Relaxed surfaces of BaKMoNbO6 (Fddd)

Miller indices refer to the conventional cell with roughly a = 11.4 Å, b = 11.4 Å, c = 16.1 Å. A slab's termination, or an adsorbate's site, needn't be the most stable one. Unless it was free, the lattice is the bulk crystal's, which may come from another functional.

A (001) slab (8 Ba, 8 K, 8 Mo, 8 Nb and 48 O atoms, net moment 3.2 μB), relaxed in r2SCAN with the first 40 atoms held:
80
Lattice="8.0431 0 0 -0.0026 8.0431 0 0 0 29.9666" pbc="T T F"
O 4.02 6.032 11.935
O -0.001 2.011 11.972
O 4.021 2.011 11.954
K 2.003 4.028 11.954
Ba 6.045 4.036 11.954
O -0.002 6.032 11.954
Ba 1.994 8.029 11.954
K 6.036 8.037 11.954
Nb -0.001 2.011 13.947
Mo -0.002 6.032 13.946
O 0 0.024 13.972
O 4.021 0.024 13.97
O 2.01 2.011 13.971
Nb 4.021 2.011 13.995
O 6.032 2.011 13.971
O -0.001 3.997 13.972
O 4.021 3.997 13.97
O 2.009 6.032 13.971
Mo 4.02 6.032 13.996
O 6.03 6.032 13.971
O -0.001 2.011 15.989
O 4.021 2.011 15.97
Ba 2.024 4.036 15.989
K 6.025 4.028 15.989
O -0.002 6.032 16.007
O 4.02 6.032 15.989
K 2.014 8.037 15.989
Ba 6.015 8.029 15.989
O 0 0 18.006
O 4.022 0 18.006
Nb -0.001 2.011 18.03
O 1.986 2.011 18.005
Mo 4.021 2.011 18.031
O 6.056 2.01 18.005
O -0.001 4.022 18.006
O 4.02 4.022 18.006
Nb -0.002 6.032 17.982
O 1.985 6.033 18.008
Mo 4.02 6.032 17.981
O 6.054 6.032 18.008
O -0.001 2.011 8.035
O 4.021 2.011 7.974
Ba 1.983 4.028 8.032
K 6.041 4.025 7.972
O 4.02 6.032 7.994
K 1.998 8.04 7.972
Ba 6.056 8.037 8.032
O -0.002 6.032 8.084
O 4.032 0.004 9.927
Mo -0.001 2.011 9.911
O 2.026 2.022 9.939
Nb 4.021 2.011 9.879
O 6.016 1.999 9.939
O 4.01 4.017 9.927
Nb 4.02 6.032 9.906
O 8.03 0.008 9.957
O 0.011 4.013 9.957
Mo -0.002 6.032 9.959
O 2.02 6.019 9.958
O 6.019 6.045 9.958
Ba 2.026 0.049 20.066
K 6.025 0.033 20.086
O -0.001 2.011 20.057
O 4.021 2.011 20.06
K 2.017 3.989 20.086
Ba 6.016 3.973 20.066
O -0.002 6.032 20.084
O 4.02 6.032 20.069
Nb 4.02 6.032 21.929
Mo -0.001 2.011 22.014
Mo 4.021 2.011 21.971
Nb -0.002 6.032 21.957
O 2.058 2.002 22.117
O 5.983 2.019 22.117
O 4.038 4.063 22.062
O 8.021 4.079 22.093
O 2.012 6.042 22.137
O 6.027 6.023 22.137
O 0.018 7.986 22.093
O 4.001 8.001 22.062

A (110) slab (12 Ba, 12 K, 12 Mo, 12 Nb and 72 O atoms, net moment 3.3 μB), relaxed in r2SCAN with the first 40 atoms held:
120
Lattice="8.0431 0 0 0 16.1407 0 0 0 25.8784" pbc="T T F"
K 4.024 2.018 11.94
Ba 8.025 2.018 11.931
O 2.007 4.035 11.946
O 6.029 4.035 11.946
O 2.008 8.069 11.922
O 6.029 8.072 11.922
O 2.007 12.105 11.946
O 6.029 12.105 11.946
K 0.003 14.123 11.94
Ba 4.004 14.123 11.931
O 2.007 0.001 11.97
O 6.029 -0.001 11.97
Ba 4.033 6.053 11.96
K 8.034 6.053 11.952
Ba 0.011 10.088 11.96
K 4.012 10.088 11.952
O 4.018 0 13.956
Nb 6.028 0.024 13.956
O 8.039 0 13.956
O 2.007 2.018 13.956
O 6.028 1.999 13.956
O 0.02 4.034 13.956
O 3.993 4.034 13.957
Nb 2.007 4.059 13.956
Mo 6.028 4.06 13.956
O 2.007 6.034 13.956
O 6.028 6.053 13.956
Mo 6.028 8.045 13.956
Mo 2.007 8.095 13.956
O 4.018 8.07 13.956
O 8.039 8.07 13.956
O 2.007 10.088 13.956
O 6.028 10.106 13.956
Mo 2.007 12.08 13.956
O 4.042 12.107 13.956
Nb 6.028 12.082 13.956
O 8.015 12.107 13.957
O 2.007 14.141 13.956
O 6.028 14.123 13.956
Nb 2.007 16.117 13.956
K 4.025 6.035 7.924
K 0.004 10.106 7.924
O 2.01 0.024 8.012
Ba 4.046 2.009 8.014
K 8.03 2.003 7.956
O 2.008 3.984 7.96
O 6.028 3.993 8.027
Ba 7.995 6.019 7.983
O 2.01 8.068 7.97
O 6.031 8.073 7.97
Ba 3.974 10.122 7.983
O 2.007 12.148 8.027
O 6.029 12.156 7.96
Ba 0.024 14.132 8.014
K 4.008 14.138 7.956
O 6.031 16.117 8.012
O 4.018 0.009 9.919
Mo 6.03 0.021 9.894
O 2.018 1.986 9.947
O 0.016 4.037 9.928
Nb 2.008 4.025 9.854
O 3.997 4.011 9.93
Mo 6.027 4.009 9.94
O 1.993 6.042 9.898
O 6.039 6.059 9.912
Nb 6.018 8.046 9.878
Nb 1.997 8.094 9.878
O 4.016 8.083 9.912
O 8.038 8.058 9.912
O 2.017 10.082 9.912
O 6.015 10.099 9.898
Mo 2.005 12.132 9.94
O 4.038 12.103 9.928
Nb 6.03 12.116 9.854
O 8.018 12.13 9.93
O 6.039 14.155 9.947
Mo 2.008 16.12 9.894
O 8.039 16.132 9.919
O 6.018 1.968 9.955
O 1.997 14.173 9.955
O 2.01 0.018 15.994
Ba 4.05 2.014 16.038
O 2.008 4.06 16.033
O 6.028 4.053 15.988
K 4.036 6.034 16.028
Ba 7.997 6.031 15.997
O 2.003 8.048 16.042
O 6.024 8.092 16.042
K 0.014 10.107 16.028
Ba 3.975 10.11 15.997
O 2.006 12.087 15.988
O 6.029 12.081 16.033
Ba 0.028 14.127 16.038
O 6.031 16.123 15.994
K 8.025 2.012 16.053
K 4.004 14.129 16.053
Mo 6.038 0.024 17.935
Nb 2.01 4.015 17.92
Nb 6 8.05 17.902
Nb 1.978 8.091 17.902
Nb 6.031 12.126 17.92
Mo 2.016 16.116 17.935
O 4.023 0.011 18.04
O 6.025 2.035 18.018
O 2.024 2.076 18.035
O 3.998 4.032 18.041
Mo 6.033 3.99 17.951
O 0.021 4.062 18.041
O 6.048 6.107 18.04
O 2.026 10.033 18.04
O 4.043 12.079 18.041
O 8.019 12.108 18.041
Mo 2.012 12.15 17.951
O 2.003 14.105 18.018
O 6.045 14.064 18.035
O 0.002 16.129 18.04
O 1.99 6.063 18.106
O 0.001 8.058 18.057
O 4.022 8.082 18.057
O 6.012 10.077 18.106

A (111) slab (8 Ba, 8 K, 8 Mo, 8 Nb and 48 O atoms, net moment 3.8 μB), relaxed in r2SCAN with the first 30 atoms held:
80
Lattice="8.0431 0 0 -4.0202 9.0168 0 0 0 29.3172" pbc="T T F"
O -0.003 3.636 12.407
O 4.019 3.636 12.407
Nb 6.03 3.615 12.397
Nb 2.008 3.657 12.418
O -2.013 8.144 12.407
O 2.009 8.144 12.407
K -0.009 0.931 13.313
Ba 4.033 0.927 13.32
O -2.013 5.442 13.307
O 2.008 5.425 13.299
O 2.008 2.749 14.185
O 6.029 2.751 14.186
O -0.027 7.246 14.207
O 4.043 7.247 14.206
Nb -2.013 7.269 14.218
Mo 2.008 7.27 14.218
O 2.007 0.02 15.099
O 6.028 0.037 15.107
Ba 0.011 4.538 15.12
K 4.012 4.542 15.112
O -0.004 1.842 16.007
O 4.018 1.842 16.007
Mo 6.028 1.82 15.996
Mo 2.007 1.865 16.018
O -2.014 6.351 16.007
O 2.007 6.351 16.007
O 2.007 3.648 16.907
O 6.028 3.665 16.915
K 0.003 8.159 16.901
Ba 4.004 8.163 16.894
O 2.046 5.003 7.283
O -2.028 4.669 7.427
K 3.998 8.241 7.961
Ba 0.062 8.382 8.052
O 6.022 0.918 8.803
O 2.021 0.958 8.814
Mo -2.021 5.498 8.93
Mo 2.017 5.526 8.919
O -0.003 5.581 8.968
O 4.031 5.589 9.044
O -1.994 7.354 9.435
Ba -0.083 2.696 9.502
K 4.048 2.774 9.543
O 2.008 7.312 9.527
Nb 1.998 0.161 10.548
O 1.997 4.414 10.495
O 6.041 4.477 10.534
O 0.036 0.073 10.583
O 3.982 0.059 10.581
Mo 6.038 0.092 10.597
O 1.999 1.855 11.484
O 6.04 1.885 11.491
K 0.006 6.407 11.577
Ba 4.005 6.432 11.605
O 1.991 0.968 17.776
O 6.053 0.984 17.771
Nb -2.048 5.468 17.789
Mo 2.012 5.46 17.779
O 4.044 5.454 17.763
O -0.049 5.425 17.883
Ba 4.039 2.573 18.493
K -0.004 2.668 18.726
O -2 7.254 18.681
O 1.997 7.281 18.685
O 4.029 0.033 19.558
O 0 0.054 19.622
O 2.055 4.572 19.671
O 5.896 4.562 19.694
Nb 2.011 8.883 19.76
Nb -2.039 8.968 19.767
O 2.073 1.85 20.589
O 5.967 1.853 20.661
Ba -0.042 6.288 20.688
Mo 2.586 3.57 21.101
Nb 5.638 3.577 21.281
O -1.917 8.032 21.304
O 1.92 7.986 21.323
O -1.108 4.32 22.248
O 3.981 3.926 22.33
K 4.045 7.115 22.405

A (010) slab (8 Ba, 8 K, 8 Mo, 8 Nb and 48 O atoms), relaxed in r2SCAN:
80
Lattice="9.8724 0 0 -3.3219 9.2968 0 0 0 27.1765" pbc="T T F"
K -0.875 8.848 7.49
O -0.564 6.193 7.746
O 9.842 0.048 8.024
O 6.652 2.41 8.019
O 1.637 9.255 7.995
Nb 5.719 1.24 9.044
Ba 8.968 2.334 9.158
K 5.82 4.646 9.248
O 4.103 2.411 9.333
Ba 2.424 7.137 9.287
O 4.103 9.255 9.307
O 0.832 4.641 9.431
Mo -0.761 5.845 9.433
O 7.359 7.008 9.401
Nb 5.92 8.33 9.413
Mo 2.487 3.484 9.638
O 1.544 2.212 10.644
O 8.181 4.62 10.585
O 3.364 4.818 10.598
O 4.884 6.969 10.568
O 0.028 7.047 10.685
O 4.961 0.057 10.803
O 6.604 2.334 10.781
O 9.835 0.009 10.872
Mo 7.358 3.461 12.142
O 5.752 4.693 12.13
Mo 4.171 5.887 12.119
O 2.451 7.045 12.134
Nb 0.887 8.281 12.138
O 2.482 0.03 12.223
K 7.408 0.059 12.158
O -0.787 2.33 12.179
Ba 4.211 2.362 12.191
K 0.829 4.708 12.199
Ba -2.491 6.993 12.171
Nb 0.827 1.22 12.28
O -1.605 4.723 13.527
O 4.949 7.041 13.536
O 4.94 0.03 13.609
O 1.672 2.371 13.569
O 6.61 2.393 13.646
O 3.279 4.678 13.573
O 0.012 7.019 13.614
O 0.056 0.075 13.656
Nb -0.834 5.868 14.903
K 2.49 0.059 14.983
Ba -0.83 2.345 15.011
O 4.112 2.396 15.048
Nb 2.548 3.633 15.044
O 0.821 4.678 14.959
K 5.748 4.708 15.024
O -2.448 6.979 15.004
Ba 2.55 7.011 14.991
Mo 5.697 8.11 15.041
O 7.413 0.045 15.053
Mo 5.832 1.239 15.064
O 8.174 4.657 16.311
O 3.3 4.705 16.379
O 4.943 6.982 16.401
O 1.689 2.399 16.498
O -0.117 6.86 16.539
O 5.025 0.169 16.584
O 6.545 2.32 16.615
O 6.52 9.269 16.598
Mo 0.826 8.132 17.545
Mo 0.9 1.197 17.75
O 9.019 2.359 17.782
Nb 7.581 3.682 17.77
O 2.442 7.06 17.849
O -0.828 9.289 17.752
Ba 4.085 2.489 17.896
O 5.764 4.606 17.875
K 4.159 9.294 17.934
Ba 7.308 6.982 18.024
Nb 4.058 5.889 18.138
O 3.298 4.607 19.188
O 8.182 4.697 19.158
O 4.992 7.059 19.163
O 1.098 1.545 19.437
K 0.787 4.199 19.691
